Relaxed structures from a DFT study of the bcc Mo(110) / 7.5 F atoms per nm² / CsCl-type NiAl(110) junction

They can include metastable forms and reference structures, such as a clean host or a free molecule. Learned potentials proposed many of the starting structures, and made any amorphous part.

The stack (32 Al, 5 F, 45 Mo and 32 Ni atoms), relaxed in r2SCAN under constraints:
114
Lattice="8.3887 0 0 -2.7962 7.9089 0 0 0 35" pbc="T T F"
Mo 0.932 1.318 6.5
Mo 3.728 1.318 6.5
Mo 6.525 1.318 6.5
Mo 0 3.954 6.5
Mo 2.796 3.954 6.5
Mo 5.592 3.954 6.5
Mo -0.932 6.591 6.5
Mo 1.864 6.591 6.5
Mo 4.66 6.591 6.5
Mo 0 0 8.679
Mo 2.796 0 8.679
Mo 5.592 0 8.679
Mo -0.932 2.636 8.679
Mo 1.864 2.636 8.679
Mo 4.66 2.636 8.679
Mo -1.864 5.273 8.679
Mo 0.932 5.273 8.679
Mo 3.728 5.273 8.679
Mo 0.935 1.316 10.864
Mo 3.717 1.329 10.857
Mo 6.521 1.317 10.867
Mo 0.002 3.955 10.87
Mo 2.797 3.954 10.861
Mo 5.593 3.956 10.872
Mo -0.928 6.589 10.87
Mo 1.87 6.591 10.862
Mo 4.67 6.59 10.871
Mo 5.589 0.008 12.997
Mo 7.462 2.613 13.031
Mo 0.947 5.282 13.047
Mo 1.864 2.606 13.079
Mo 4.668 2.653 13.06
Mo 3.754 5.278 13.066
Mo 6.521 5.27 13.08
Mo -2.786 7.882 13.07
Mo -0.006 7.895 13.05
Mo 6.547 1.284 15.115
Mo 0.014 3.926 15.115
Mo 1.889 6.517 15.142
Mo 4.617 6.642 15.131
Mo 3.768 1.303 15.157
Mo 2.782 3.923 15.219
Mo 5.59 3.88 15.213
Mo -0.861 6.62 15.223
Mo 0.989 1.363 15.268
F 5.923 5.821 16.503
Al 7.35 2.705 17.205
Ni 0.448 5.438 17.196
Ni 1.209 3.251 17.293
Al 0.88 7.678 17.345
Ni 5.374 1.463 17.406
Ni 3.084 2.105 17.375
Al 2.973 5.203 17.663
F 4.61 4.417 18.019
F 3.92 6.748 18.017
F -1.965 7.869 18.143
Al 1.032 1.496 19.087
Al 4.766 3.034 19.186
Al -0.916 6.735 19.168
Al 3.104 7.839 19.234
Al 0.013 4.079 19.295
Ni 3.529 0.874 19.434
Ni 6.959 2.095 19.428
F 5.912 5.889 19.384
Ni 1.371 6.075 19.433
Ni 2.378 3.446 19.465
Al 5.611 6.032 21.192
Ni 1.528 0.123 21.332
Al 7.564 0.717 21.295
Ni 0.489 2.717 21.298
Al 6.58 3.453 21.336
Ni 5.228 1.455 21.36
Al 2.857 2.109 21.391
Ni 4.231 4.043 21.444
Al 1.935 4.735 21.385
Ni -0.373 5.423 21.424
Ni 3.296 6.697 21.418
Al 1.018 7.392 21.393
Ni 6.128 4.758 23.334
Al 5.673 0.127 23.416
Ni 3.334 0.787 23.416
Al 0.999 1.433 23.392
Ni 7.069 2.084 23.364
Al 4.749 2.756 23.426
Ni 2.409 3.413 23.439
Al 0.07 4.061 23.407
Al 3.802 5.392 23.429
Ni 1.469 6.052 23.424
Al -0.867 6.724 23.412
Ni 5.195 7.357 23.361
Ni 1.48 0.123 25.459
Al 7.539 0.782 25.459
Ni 5.208 1.441 25.459
Al 2.878 2.1 25.459
Ni 0.548 2.759 25.459
Al 6.606 3.418 25.459
Ni 4.276 4.078 25.459
Al 1.946 4.737 25.459
Ni -0.384 5.396 25.459
Al 5.674 6.055 25.459
Ni 3.344 6.714 25.459
Al 1.014 7.373 25.459
Al 5.674 0.123 27.513
Ni 3.344 0.782 27.513
Al 1.014 1.441 27.513
Ni 7.073 2.1 27.513
Al 4.742 2.759 27.513
Ni 2.412 3.418 27.513
Al 0.082 4.078 27.513
Ni 6.14 4.737 27.513
Al 3.81 5.396 27.513
Ni 1.48 6.055 27.513
Al -0.85 6.714 27.513
Ni 5.208 7.373 27.513

The stack (31 Al, 5 F, 46 Mo and 31 Ni atoms), relaxed in r2SCAN under constraints:
113
Lattice="8.3887 0 0 -2.7962 7.9089 0 0 0 35" pbc="T T F"
Mo 0.932 1.318 6.5
Mo 3.728 1.318 6.5
Mo 6.525 1.318 6.5
Mo 0 3.954 6.5
Mo 2.796 3.954 6.5
Mo 5.592 3.954 6.5
Mo -0.932 6.591 6.5
Mo 1.864 6.591 6.5
Mo 4.66 6.591 6.5
Mo 0 0 8.679
Mo 2.796 0 8.679
Mo 5.592 0 8.679
Mo -0.932 2.636 8.679
Mo 1.864 2.636 8.679
Mo 4.66 2.636 8.679
Mo -1.864 5.273 8.679
Mo 0.932 5.273 8.679
Mo 3.728 5.273 8.679
Mo 0.925 1.316 10.879
Mo 3.723 1.319 10.861
Mo 6.528 1.32 10.864
Mo 2.806 3.948 10.862
Mo -0.001 3.951 10.868
Mo 5.596 3.953 10.861
Mo -0.936 6.592 10.867
Mo 1.86 6.592 10.863
Mo 4.664 6.593 10.868
Mo 5.594 0.003 13.031
Mo 0.933 5.259 13.005
Mo 3.744 5.267 13.024
Mo -0.007 0.02 13.066
Mo -0.927 2.641 13.08
Mo 1.848 2.623 13.059
Mo 4.681 2.625 13.052
Mo -1.854 5.284 13.066
Mo -0.024 7.907 13.064
Mo 2.795 3.939 15.131
Mo 1.843 6.543 15.108
Mo -0.872 6.582 15.139
Mo 6.544 1.235 15.25
Mo 3.736 1.367 15.162
Mo 0.056 3.965 15.216
Mo 5.595 4.008 15.223
Mo 4.588 6.571 15.198
Mo 0.845 1.346 15.295
F -1.281 7.741 17.035
Ni -0.947 2.75 17.072
Mo 4.874 2.571 17.218
Ni 3.595 5.14 17.159
Ni 2.358 7.707 17.18
Ni 1.95 3.015 17.286
Al 1.183 5.427 17.415
Al 2.917 0.756 17.67
Al 6.409 4.89 17.659
Al 4.62 7.473 17.803
F -0.408 5.65 18.226
F 5.75 6.275 18.594
F 0.01 0.686 18.811
Al 0.166 2.45 19.177
F 2.551 0.228 19.32
Al 5.252 0.84 19.334
Al 3.899 3.803 19.307
Ni 2.836 6.351 19.304
Ni 6.22 3.019 19.378
Ni 1.682 4.2 19.46
Al 2.901 0.343 21.165
Ni 4.413 2.311 21.334
Ni -0.284 3.664 21.307
Al 1.07 5.673 21.257
Al 4.769 6.935 21.297
Al 6.737 1.702 21.421
Al 2.032 2.919 21.389
Al 5.771 4.352 21.354
Ni 3.382 4.955 21.4
Ni 2.46 7.65 21.453
Ni 0.606 0.975 21.621
Ni -1.27 6.305 21.593
Al 4.797 1.022 23.435
Ni 2.482 1.65 23.438
Ni 6.186 2.995 23.449
Al 3.866 3.638 23.411
Ni 1.539 4.314 23.404
Al -0.778 4.946 23.446
Ni 5.251 5.61 23.448
Al 2.932 6.277 23.437
Ni 0.614 6.949 23.402
Ni 7.118 0.346 23.458
Al 0.139 2.358 23.465
Al -1.727 7.586 23.505
Al 2.934 0.349 25.492
Ni 0.604 1.009 25.492
Al 6.662 1.668 25.492
Ni 4.332 2.327 25.492
Al 2.002 2.986 25.492
Ni -0.328 3.645 25.492
Al 5.73 4.304 25.492
Ni 3.4 4.963 25.492
Al 1.07 5.622 25.492
Ni -1.26 6.281 25.492
Al 4.798 6.94 25.492
Ni 2.468 7.599 25.492
Ni 7.128 0.349 27.546
Al 4.798 1.009 27.546
Ni 2.468 1.668 27.546
Al 0.138 2.327 27.546
Ni 6.196 2.986 27.546
Al 3.866 3.645 27.546
Ni 1.536 4.304 27.546
Al -0.794 4.963 27.546
Ni 5.264 5.622 27.546
Al 2.934 6.281 27.546
Ni 0.604 6.94 27.546
Al -1.726 7.599 27.546

The stack (33 Al, 5 F, 45 Mo and 33 Ni atoms), relaxed in r2SCAN under constraints:
116
Lattice="8.3887 0 0 -2.7962 7.9089 0 0 0 35" pbc="T T F"
Mo 0.932 1.318 6.5
Mo 3.728 1.318 6.5
Mo 6.525 1.318 6.5
Mo 0 3.954 6.5
Mo 2.796 3.954 6.5
Mo 5.592 3.954 6.5
Mo -0.932 6.591 6.5
Mo 1.864 6.591 6.5
Mo 4.66 6.591 6.5
Mo 0 0 8.679
Mo 2.796 0 8.679
Mo 5.592 0 8.679
Mo -0.932 2.636 8.679
Mo 1.864 2.636 8.679
Mo 4.66 2.636 8.679
Mo -1.864 5.273 8.679
Mo 0.932 5.273 8.679
Mo 3.728 5.273 8.679
Mo 3.735 1.32 10.844
Mo 6.517 1.319 10.849
Mo 0.928 1.316 10.87
Mo 2.797 3.948 10.867
Mo -0.001 3.955 10.87
Mo 5.593 3.954 10.872
Mo -0.931 6.588 10.866
Mo 1.876 6.588 10.876
Mo 4.661 6.592 10.866
Mo 8.367 0.02 13.026
Mo 1.871 2.627 13.023
Mo 0.016 7.894 13.035
Mo -0.928 2.635 13.07
Mo 4.691 2.614 13.052
Mo -1.838 5.282 13.055
Mo 0.946 5.257 13.067
Mo 3.736 5.257 13.079
Mo 2.803 7.889 13.06
Mo -0.874 6.733 15.039
Mo 0.004 3.809 15.141
Mo 4.607 6.504 15.131
Mo 0.952 1.329 15.206
Mo 3.754 1.319 15.191
Mo 2.816 3.912 15.183
Mo 6.555 1.269 15.3
Mo 5.514 3.715 15.282
Mo 1.99 6.645 15.334
F 6.167 5.545 16.434
F 0.248 5.801 16.462
Ni 3.252 5.278 17.347
Ni 4.756 0.608 17.415
Al 1.477 3.402 17.439
Al 2.403 0.82 17.458
Ni 0.019 1.355 17.547
Ni 6.266 2.487 17.506
Ni 3.931 2.942 17.451
Al 4.029 7.5 17.507
Al 5.645 4.953 18.078
F 0.084 4.243 18.275
F -1.601 6.344 18.532
Al 2.079 6.762 19.138
Al -0.586 2.959 19.414
Ni 6.453 0.822 19.54
Al 4.059 1.416 19.532
Ni 1.695 1.962 19.493
Al 3.099 4.047 19.528
Al -2.335 7.765 19.479
F 0.488 6.168 19.582
Ni 5.45 3.331 19.703
Ni 4.239 6.1 19.656
Al 0.266 6.013 21.397
Al 2.199 0.715 21.522
Ni -0.119 1.435 21.46
Ni 3.575 2.719 21.548
Al 1.248 3.413 21.494
Ni 4.557 0.093 21.616
Al 5.928 2.062 21.631
Ni -1.108 4.033 21.63
Al 4.983 4.735 21.568
Ni 2.641 5.402 21.619
Al 4.05 7.387 21.606
Ni -2.057 6.695 21.692
Ni 0.788 4.724 23.54
Al 0.328 0.132 23.624
Al 4.043 1.418 23.624
Ni 1.735 2.085 23.571
Al -0.589 2.73 23.611
Ni 5.46 3.398 23.646
Al 3.119 4.055 23.612
Al -1.535 5.367 23.642
Ni 4.523 6.039 23.64
Al 2.18 6.689 23.634
Ni -0.143 7.338 23.569
Ni 6.37 0.76 23.655
Ni 4.525 0.105 25.67
Al 2.195 0.764 25.67
Ni -0.135 1.424 25.67
Al 5.923 2.083 25.67
Ni 3.593 2.742 25.67
Al 1.263 3.401 25.67
Ni -1.068 4.06 25.67
Al 4.991 4.719 25.67
Ni 2.661 5.378 25.67
Al 0.331 6.037 25.67
Ni -2 6.696 25.67
Al 4.059 7.355 25.67
Al 0.331 0.105 27.724
Ni 6.389 0.764 27.724
Al 4.059 1.424 27.724
Ni 1.729 2.083 27.724
Al -0.601 2.742 27.724
Ni 5.457 3.401 27.724
Al 3.127 4.06 27.724
Ni 0.797 4.719 27.724
Al -1.534 5.378 27.724
Ni 4.525 6.037 27.724
Al 2.195 6.696 27.724
Ni -0.135 7.355 27.724

The stack (32 Al, 5 F, 45 Mo and 32 Ni atoms), relaxed in r2SCAN under constraints:
114
Lattice="8.3887 0 0 -2.7962 7.9089 0 0 0 35" pbc="T T F"
Mo 0.932 1.318 6.5
Mo 3.728 1.318 6.5
Mo 6.525 1.318 6.5
Mo 0 3.954 6.5
Mo 2.796 3.954 6.5
Mo 5.592 3.954 6.5
Mo -0.932 6.591 6.5
Mo 1.864 6.591 6.5
Mo 4.66 6.591 6.5
Mo 0 0 8.679
Mo 2.796 0 8.679
Mo 5.592 0 8.679
Mo -0.932 2.636 8.679
Mo 1.864 2.636 8.679
Mo 4.66 2.636 8.679
Mo -1.864 5.273 8.679
Mo 0.932 5.273 8.679
Mo 3.728 5.273 8.679
Mo 0.936 1.311 10.862
Mo 3.712 1.33 10.857
Mo 6.518 1.315 10.868
Mo 2.798 3.95 10.862
Mo 0.006 3.952 10.863
Mo 5.594 3.954 10.867
Mo -0.928 6.591 10.87
Mo 1.867 6.593 10.87
Mo 4.668 6.585 10.876
Mo 5.56 0.022 13.001
Mo -0.926 2.626 13.033
Mo 1.868 2.62 13.073
Mo 4.668 2.643 13.068
Mo -1.84 5.244 13.064
Mo 0.959 5.287 13.053
Mo 3.746 5.265 13.064
Mo -0.004 7.895 13.059
Mo 5.595 7.896 13.066
Mo 4.585 6.63 15.076
Mo 0.921 1.293 15.244
Mo 3.695 1.34 15.179
Mo 6.523 1.35 15.161
Mo 0.062 3.881 15.171
Mo 2.789 3.948 15.208
Mo 5.676 3.875 15.233
Mo -0.86 6.525 15.191
Mo 1.895 6.567 15.201
F 5.875 5.77 16.448
Ni 0.695 5.145 17.142
Ni 2.02 2.565 17.171
Ni -0.728 2.796 17.177
Al 0.513 7.733 17.332
Ni 4.953 1.669 17.363
Al 7.103 0.503 17.525
Al 2.875 5.443 17.695
F 4.376 4.485 17.936
F -2.448 7.775 18.017
F 3.809 6.839 18.363
F 6.317 5.566 18.818
Al -0.675 4.426 19.06
Al 0.511 1.967 19.202
Al 4.172 3.233 19.229
Ni 2.82 1.236 19.286
Ni 6.492 2.31 19.335
Al 5.077 0.413 19.438
Ni 1.788 3.979 19.358
Ni 0.882 6.375 19.392
Al -1.397 7.131 19.359
Ni 0.888 0.512 21.298
Al 6.958 1.125 21.339
Ni 4.611 1.871 21.339
Al 2.256 2.533 21.323
Ni -0.128 3.181 21.252
Al 5.979 3.838 21.307
Ni 3.66 4.483 21.391
Al 1.336 5.131 21.394
Al 5.04 6.452 21.403
Al 0.416 7.786 21.37
Ni -0.972 5.817 21.467
Ni 2.714 7.091 21.474
Al 5.057 0.544 23.431
Ni 2.721 1.202 23.393
Al 0.397 1.852 23.381
Ni 6.465 2.506 23.391
Al 4.142 3.166 23.413
Ni 1.819 3.813 23.433
Al -0.515 4.46 23.423
Ni 5.556 5.134 23.414
Ni 0.869 6.461 23.435
Al -1.466 7.139 23.436
Ni 4.58 7.785 23.441
Al 3.21 5.786 23.454
Ni 0.88 0.531 25.475
Al 6.938 1.19 25.475
Ni 4.608 1.849 25.475
Al 2.278 2.508 25.475
Ni -0.052 3.167 25.475
Al 6.006 3.826 25.475
Ni 3.676 4.485 25.475
Al 1.346 5.144 25.475
Ni -0.984 5.803 25.475
Al 5.074 6.462 25.475
Ni 2.744 7.121 25.475
Al 0.414 7.78 25.475
Al 5.074 0.531 27.53
Ni 2.744 1.19 27.53
Al 0.414 1.849 27.53
Ni 6.472 2.508 27.53
Al 4.142 3.167 27.53
Ni 1.812 3.826 27.53
Al -0.518 4.485 27.53
Ni 5.54 5.144 27.53
Al 3.21 5.803 27.53
Ni 0.88 6.462 27.53
Al -1.451 7.121 27.53
Ni 4.608 7.78 27.53

The stack (31 Al, 5 F, 46 Mo and 31 Ni atoms), relaxed in r2SCAN under constraints:
113
Lattice="8.3887 0 0 -2.7962 7.9089 0 0 0 35" pbc="T T F"
Mo 0.932 1.318 6.5
Mo 3.728 1.318 6.5
Mo 6.525 1.318 6.5
Mo 0 3.954 6.5
Mo 2.796 3.954 6.5
Mo 5.592 3.954 6.5
Mo -0.932 6.591 6.5
Mo 1.864 6.591 6.5
Mo 4.66 6.591 6.5
Mo 0 0 8.679
Mo 2.796 0 8.679
Mo 5.592 0 8.679
Mo -0.932 2.636 8.679
Mo 1.864 2.636 8.679
Mo 4.66 2.636 8.679
Mo -1.864 5.273 8.679
Mo 0.932 5.273 8.679
Mo 3.728 5.273 8.679
Mo 0.93 1.322 10.87
Mo 3.724 1.317 10.86
Mo 6.523 1.319 10.864
Mo 0.002 3.951 10.87
Mo 2.797 3.953 10.864
Mo 5.597 3.956 10.861
Mo -0.931 6.591 10.865
Mo 1.864 6.589 10.869
Mo 4.66 6.592 10.869
Mo 5.581 0.002 13.044
Mo 8.38 0.013 13.039
Mo 4.658 2.637 13.049
Mo -1.85 5.279 13.046
Mo 0.942 5.259 13.044
Mo 3.738 5.271 13.042
Mo -0.013 7.9 13.046
Mo -0.931 2.648 13.065
Mo 1.861 2.626 13.065
Mo -0.928 6.592 15.127
Mo 0.861 1.295 15.233
Mo 3.706 1.302 15.216
Mo 6.5 1.323 15.178
Mo 0.068 3.974 15.244
Mo 2.817 3.951 15.183
Mo 5.615 3.97 15.213
Mo 1.842 6.531 15.175
Mo 4.685 6.651 15.165
Ni 1.818 2.545 17.121
Ni -0.914 2.705 17.124
Ni 3.969 5.457 17.116
Ni 2.57 7.761 17.111
Mo 4.632 2.659 17.222
F -0.915 6.601 17.409
Al 7.681 0.217 17.475
Al 2.935 0.251 17.501
Al 1.676 5.021 17.494
Al 6.402 5.039 17.475
F 0.843 5.414 19.022
F -2.684 7.774 19.022
Al 5.343 1.026 19.232
Al 0.465 2.634 19.19
Al 4.017 4.297 19.25
F -1.826 5.369 19.225
Ni 3.263 6.608 19.205
Ni 2.901 2.249 19.274
Ni 6.432 3.08 19.291
F -0.019 7.813 19.256
Al 1.374 5.872 20.867
Al 5.156 7.329 20.861
Al 3.23 0.638 21.148
Ni 4.659 2.647 21.131
Al 6.09 4.652 21.186
Al 6.987 1.962 21.29
Al 2.336 3.333 21.289
Ni 3.743 5.378 21.35
Ni 2.785 7.833 21.343
Ni 0.949 1.386 21.421
Ni -0.015 3.909 21.421
Ni -0.932 6.599 21.517
Ni 7.458 0.641 23.274
Al 5.118 1.328 23.284
Ni 2.816 1.996 23.318
Ni 6.506 3.296 23.326
Al 4.202 3.966 23.288
Ni 1.865 4.655 23.271
Ni 5.576 5.963 23.273
Ni 0.947 7.243 23.261
Al 1.405 0.031 23.36
Al 0.468 2.648 23.386
Al -0.471 5.263 23.362
Al 3.261 6.604 23.364
Ni 5.592 0.011 25.366
Al 3.262 0.67 25.366
Ni 0.932 1.329 25.366
Al 6.99 1.988 25.366
Ni 4.66 2.647 25.366
Al 2.33 3.306 25.366
Ni 0 3.965 25.366
Al 6.058 4.624 25.366
Ni 3.728 5.284 25.366
Al 1.398 5.943 25.366
Ni -0.932 6.602 25.366
Al 5.126 7.261 25.366
Al 1.398 0.011 27.42
Ni 7.456 0.67 27.42
Al 5.126 1.329 27.42
Ni 2.796 1.988 27.42
Al 0.466 2.647 27.42
Ni 6.524 3.306 27.42
Al 4.194 3.965 27.42
Ni 1.864 4.624 27.42
Al -0.466 5.284 27.42
Ni 5.592 5.943 27.42
Al 3.262 6.602 27.42
Ni 0.932 7.261 27.42

One of the parted halves (8 Al, 5 F, 46 Mo and 8 Ni atoms), relaxed in r2SCAN with the first 18 atoms held:
67
Lattice="8.3887 0 0 -2.7962 7.9089 0 0 0 35" pbc="T T F"
Mo 0.932 1.318 6.5
Mo 3.728 1.318 6.5
Mo 6.525 1.318 6.5
Mo 0 3.954 6.5
Mo 2.796 3.954 6.5
Mo 5.592 3.954 6.5
Mo -0.932 6.591 6.5
Mo 1.864 6.591 6.5
Mo 4.66 6.591 6.5
Mo 0 0 8.679
Mo 2.796 0 8.679
Mo 5.592 0 8.679
Mo -0.932 2.636 8.679
Mo 1.864 2.636 8.679
Mo 4.66 2.636 8.679
Mo -1.864 5.273 8.679
Mo 0.932 5.273 8.679
Mo 3.728 5.273 8.679
Mo 0.933 1.315 10.867
Mo 3.723 1.315 10.873
Mo 6.53 1.321 10.859
Mo 2.801 3.948 10.868
Mo 0.001 3.961 10.878
Mo 5.595 3.955 10.863
Mo -0.933 6.592 10.862
Mo 1.858 6.594 10.857
Mo 4.663 6.594 10.875
Mo 2.79 0.005 13.045
Mo 5.598 0.006 13.033
Mo 0.903 5.261 13.038
Mo 3.707 5.29 13.028
Mo 6.512 5.268 13.042
Mo -2.778 7.896 13.045
Mo -0.899 2.637 13.074
Mo 1.863 2.636 13.059
Mo 4.669 2.632 13.05
Mo 6.631 1.318 15.14
Mo 2.754 3.993 15.119
Mo 5.552 3.955 15.107
Mo 1.848 6.663 15.145
Mo 1.029 1.287 15.241
Mo -0.98 6.546 15.174
Mo 3.73 1.374 15.283
Mo 0.013 3.963 15.326
Mo 4.624 6.543 15.304
Mo 5.669 0.073 17.161
Ni 1.852 2.857 17.192
Ni 5.839 2.629 17.26
Ni 3.994 3.986 17.308
Al 6.336 5.162 17.282
Al 1.839 5.255 17.435
Al 0.14 7.388 17.408
Ni -2.301 7.623 17.392
Al -0.351 2.177 17.482
Ni 3.674 1.631 17.933
Ni 4.219 6.129 18.124
Ni 7.229 0.52 19
Al 1.59 1.225 19.127
Ni 2.093 7.143 19.117
Al 5.335 1.715 19.533
Al 3.134 3.62 19.619
Al 5.927 6.671 19.716
F 1.886 2.511 20.368
F 1.424 0.003 20.481
F 2.739 4.982 20.527
F 4.526 2.895 20.609
F 6.242 5.383 20.708

One of the parted halves (8 Al, 5 F, 46 Mo and 8 Ni atoms), relaxed in r2SCAN with the first 18 atoms held:
67
Lattice="8.3887 0 0 -2.7962 7.9089 0 0 0 35" pbc="T T F"
Mo 0.932 1.318 6.5
Mo 3.728 1.318 6.5
Mo 6.525 1.318 6.5
Mo 0 3.954 6.5
Mo 2.796 3.954 6.5
Mo 5.592 3.954 6.5
Mo -0.932 6.591 6.5
Mo 1.864 6.591 6.5
Mo 4.66 6.591 6.5
Mo 0 0 8.679
Mo 2.796 0 8.679
Mo 5.592 0 8.679
Mo -0.932 2.636 8.679
Mo 1.864 2.636 8.679
Mo 4.66 2.636 8.679
Mo -1.864 5.273 8.679
Mo 0.932 5.273 8.679
Mo 3.728 5.273 8.679
Mo 0.935 1.314 10.864
Mo 3.725 1.314 10.874
Mo 6.53 1.32 10.863
Mo 2.801 3.948 10.866
Mo 0.002 3.959 10.878
Mo 5.595 3.954 10.861
Mo -0.933 6.594 10.861
Mo 1.857 6.594 10.858
Mo 4.663 6.596 10.877
Mo 5.593 0.006 13.049
Mo 0.899 5.27 13.038
Mo 3.707 5.292 13.025
Mo 6.519 5.267 13.04
Mo -2.78 7.895 13.05
Mo -0.003 7.908 13.047
Mo -0.897 2.629 13.067
Mo 1.858 2.628 13.053
Mo 4.67 2.63 13.051
Mo 5.599 3.946 15.087
Mo 2.736 3.995 15.083
Mo 1.019 1.273 15.221
Mo 6.636 1.31 15.17
Mo -0.985 6.538 15.186
Mo 1.851 6.68 15.178
Mo 3.742 1.393 15.32
Mo 0.007 3.96 15.328
Mo 4.606 6.514 15.292
Ni 1.919 2.825 17.142
Ni 4.038 4.099 17.142
Mo 5.731 0.06 17.212
Ni 5.857 2.66 17.3
Al 6.275 5.189 17.308
Al 1.754 5.264 17.445
Al 0.027 7.53 17.373
Ni -2.473 7.603 17.358
Al -0.32 2.191 17.473
Ni 3.778 1.645 18.038
Ni 4.091 6.086 18.399
Ni 1.833 7.211 19.035
Ni 7.291 0.611 19.073
Al 1.656 1.496 19.185
Al 3.253 3.8 19.329
Al 5.372 2.004 19.66
Al -2.331 6.837 19.685
F 1.948 2.968 20.308
F 1.43 0.3 20.511
F 4.517 3.324 20.565
F -1.711 5.582 20.579
F 6.525 1.546 20.833

One of the parted halves (24 Al and 24 Ni atoms), relaxed in r2SCAN with the first 24 atoms held:
48
Lattice="8.3887 0 0 -2.7962 7.9089 0 0 0 35" pbc="T T F"
Al 3.212 0.605 25.605
Ni 0.882 1.264 25.605
Al 6.941 1.923 25.605
Ni 4.61 2.582 25.605
Al 2.28 3.241 25.605
Ni -0.05 3.9 25.605
Al 6.009 4.559 25.605
Ni 3.678 5.218 25.605
Al 1.348 5.877 25.605
Ni -0.982 6.536 25.605
Al 5.076 7.195 25.605
Ni 2.746 7.855 25.605
Ni 7.407 0.605 27.66
Al 5.076 1.264 27.66
Ni 2.746 1.923 27.66
Al 0.416 2.582 27.66
Ni 6.475 3.241 27.66
Al 4.144 3.9 27.66
Ni 1.814 4.559 27.66
Al -0.516 5.218 27.66
Ni 5.543 5.877 27.66
Al 3.212 6.536 27.66
Ni 0.882 7.195 27.66
Al -1.448 7.855 27.66
Al 3.212 0.605 21.396
Al 6.94 1.923 21.395
Al 2.28 3.241 21.396
Al 6.008 4.559 21.396
Al 1.348 5.877 21.395
Al 5.076 7.195 21.395
Ni 0.882 1.264 21.621
Ni 4.61 2.582 21.621
Ni -0.05 3.901 21.621
Ni 3.678 5.218 21.621
Ni -0.982 6.536 21.621
Ni 2.746 7.854 21.621
Ni 7.407 0.604 23.575
Al 5.076 1.264 23.556
Ni 2.746 1.923 23.576
Al 0.416 2.582 23.556
Ni 6.474 3.241 23.575
Al 4.144 3.9 23.556
Ni 1.814 4.559 23.576
Al -0.516 5.218 23.556
Ni 5.542 5.877 23.575
Al 3.212 6.536 23.556
Ni 0.882 7.195 23.576
Al -1.448 7.854 23.556

One of the parted halves (8 Al, 4 F, 46 Mo and 8 Ni atoms), relaxed in r2SCAN with the first 18 atoms held:
66
Lattice="8.3887 0 0 -2.7962 7.9089 0 0 0 35" pbc="T T F"
Mo 0.932 1.318 6.5
Mo 3.728 1.318 6.5
Mo 6.525 1.318 6.5
Mo 0 3.954 6.5
Mo 2.796 3.954 6.5
Mo 5.592 3.954 6.5
Mo -0.932 6.591 6.5
Mo 1.864 6.591 6.5
Mo 4.66 6.591 6.5
Mo 0 0 8.679
Mo 2.796 0 8.679
Mo 5.592 0 8.679
Mo -0.932 2.636 8.679
Mo 1.864 2.636 8.679
Mo 4.66 2.636 8.679
Mo -1.864 5.273 8.679
Mo 0.932 5.273 8.679
Mo 3.728 5.273 8.679
Mo 0.941 1.323 10.873
Mo 3.719 1.319 10.871
Mo 6.522 1.325 10.864
Mo 2.797 3.947 10.876
Mo 0.008 3.952 10.879
Mo 5.59 3.953 10.859
Mo -0.928 6.592 10.863
Mo 1.86 6.589 10.861
Mo 4.658 6.596 10.863
Mo 0.009 0.027 13.022
Mo 2.801 0.011 13.048
Mo 5.579 0.012 13.038
Mo -1.862 5.267 12.999
Mo 3.7 5.271 13.034
Mo -0.909 2.634 13.051
Mo 1.863 2.644 13.106
Mo 4.658 2.647 13.056
Mo 0.943 5.25 13.065
Mo 5.585 3.999 15.086
Mo -1.002 6.52 15.089
Mo 4.665 6.625 15.123
Mo 3.716 1.338 15.248
Mo 6.541 1.296 15.176
Mo 1.926 6.638 15.208
Mo 0.963 1.346 15.298
Mo 0.03 3.971 15.292
Mo 2.834 3.959 15.33
Ni 5.221 2.879 17.179
Ni 4.101 5.459 17.174
Al -0.194 7.563 17.163
Ni 5.548 7.635 17.216
Mo 5.505 0.094 17.331
Ni 1.425 3.076 17.325
Al 6.529 5.139 17.26
Al 7.54 2.296 17.401
Al 1.381 5.407 17.502
Ni 3.286 1.745 17.776
Al 3.318 3.917 18.737
Al 1.226 1.172 18.804
F -1.679 5.266 19.07
Ni 2.886 6.367 19.117
Ni 1.006 7.677 19.129
Ni 7.314 0.71 19.21
Al 5.277 6.355 19.39
Al 5.006 1.855 19.5
F 4.118 3.265 20.268
F 6.33 1.795 20.602
F 5.406 6.355 21.053

One of the parted halves (24 Al, 1 F and 24 Ni atoms), relaxed in r2SCAN with the first 24 atoms held:
49
Lattice="8.3887 0 0 -2.7962 7.9089 0 0 0 35" pbc="T T F"
Al 3.212 0.605 25.605
Ni 0.882 1.264 25.605
Al 6.941 1.923 25.605
Ni 4.61 2.582 25.605
Al 2.28 3.241 25.605
Ni -0.05 3.9 25.605
Al 6.009 4.559 25.605
Ni 3.678 5.218 25.605
Al 1.348 5.877 25.605
Ni -0.982 6.536 25.605
Al 5.076 7.195 25.605
Ni 2.746 7.855 25.605
Ni 7.407 0.605 27.66
Al 5.076 1.264 27.66
Ni 2.746 1.923 27.66
Al 0.416 2.582 27.66
Ni 6.475 3.241 27.66
Al 4.144 3.9 27.66
Ni 1.814 4.559 27.66
Al -0.516 5.218 27.66
Ni 5.543 5.877 27.66
Al 3.212 6.536 27.66
Ni 0.882 7.195 27.66
Al -1.448 7.855 27.66
F 6.011 4.555 19.214
Al 6.008 4.559 20.887
Al 3.212 0.605 21.401
Al 6.943 1.913 21.408
Al 2.279 3.251 21.399
Al 1.349 5.868 21.399
Al 5.074 7.205 21.408
Ni 0.889 1.267 21.637
Ni 4.622 2.599 21.643
Ni -0.072 3.904 21.647
Ni 3.701 5.214 21.647
Ni -0.994 6.52 21.642
Ni 2.739 7.852 21.637
Ni 6.468 3.258 23.549
Ni 5.549 5.86 23.55
Ni 7.407 0.605 23.582
Al 5.079 1.268 23.565
Ni 2.742 1.919 23.58
Al 0.413 2.583 23.566
Al 4.141 3.898 23.564
Ni 1.814 4.559 23.593
Al -0.513 5.22 23.564
Al 3.216 6.535 23.566
Ni 0.886 7.2 23.58
Al -1.45 7.851 23.565
